Relaxed surfaces of K2NiAs2 (Cmcm)

Miller indices refer to the conventional cell with roughly a = 6.5 Å, b = 13.9 Å, c = 5.8 Å. A slab's termination, or an adsorbate's site, needn't be the most stable one. Unless it was free, the lattice is the bulk crystal's, which may come from another functional.

A (010) slab (8 As, 8 K and 4 Ni atoms), relaxed in r2SCAN:
20
Lattice="5.7229 0 0 0 6.6054 0 0 0 28.3237" pbc="T T F"
K 1.431 0 7.863
As 4.292 1.211 9.243
As 4.292 5.395 9.243
K 1.431 3.303 9.536
Ni 2.864 0 10.672
Ni 5.72 0 10.672
K 4.292 3.303 11.92
As 1.431 1.207 12.091
As 1.431 5.399 12.091
K 4.292 0 13.571
K 1.431 3.303 14.752
As 4.292 2.096 16.233
As 4.292 4.509 16.233
K 1.431 0 16.404
Ni 0.002 3.303 17.652
Ni 2.859 3.303 17.652
K 4.292 0 18.788
As 1.431 2.092 19.081
As 1.431 4.513 19.081
K 4.292 3.303 20.461

A (110) slab (12 As, 12 K and 6 Ni atoms), relaxed in r2SCAN:
30
Lattice="5.7229 0 0 0 7.7137 0 0 0 32.4043" pbc="T T F"
K 4.292 0.714 7.974
As 4.292 3.815 8.589
K 1.431 5.348 8.843
As 1.431 1.217 9.551
Ni 2.873 2.925 10.26
Ni 5.711 2.925 10.26
As 4.292 4.696 10.823
K 4.292 0.25 11.5
As 1.431 2.004 11.859
K 1.431 5.351 12.671
K 4.292 3.122 13.766
As 4.292 6.429 14.515
K 1.431 0.553 14.944
As 1.431 3.865 15.697
Ni 0 5.656 16.202
Ni 2.861 5.656 16.202
As 4.292 7.448 16.707
K 4.292 3.046 17.46
As 1.431 4.884 17.889
K 1.431 0.477 18.638
K 4.292 5.961 19.733
As 4.292 1.595 20.546
K 1.431 3.349 20.905
As 1.431 6.616 21.582
Ni 0.012 0.674 22.144
Ni 2.85 0.674 22.144
As 4.292 2.382 22.854
K 4.292 5.965 23.562
As 1.431 7.497 23.815
K 1.431 2.885 24.431

A (100) slab (16 As, 16 K and 8 Ni atoms), relaxed in r2SCAN:
40
Lattice="5.7229 0 0 0 13.9418 0 0 0 27.8857" pbc="T T F"
As 4.292 1.205 7.98
As 1.431 12.737 7.98
K 1.431 2.6 8.452
K 4.292 11.342 8.452
Ni 0 0 9.346
Ni 2.861 0 9.346
K 4.292 5.19 9.311
K 1.431 8.751 9.311
As 4.292 1.565 10.392
As 1.431 12.376 10.392
As 1.431 5.579 10.822
As 4.292 8.363 10.822
Ni 0 6.971 12.062
Ni 2.861 6.971 12.062
K 1.431 1.247 12.235
K 4.292 12.695 12.235
K 4.292 4.054 12.49
K 1.431 9.887 12.49
As 1.431 5.588 13.263
As 4.292 8.354 13.263
As 4.292 1.383 14.622
As 1.431 12.559 14.622
K 1.431 2.916 15.395
K 4.292 11.025 15.395
K 4.292 5.724 15.651
K 1.431 8.218 15.651
Ni 0 0 15.824
Ni 2.861 0 15.824
As 4.292 1.392 17.063
As 1.431 12.55 17.063
As 1.431 5.406 17.493
As 4.292 8.536 17.493
Ni 0 6.971 18.54
Ni 2.861 6.971 18.54
K 1.431 1.781 18.575
K 4.292 12.161 18.575
K 4.292 4.371 19.434
K 1.431 9.571 19.434
As 1.431 5.766 19.906
As 4.292 8.176 19.906
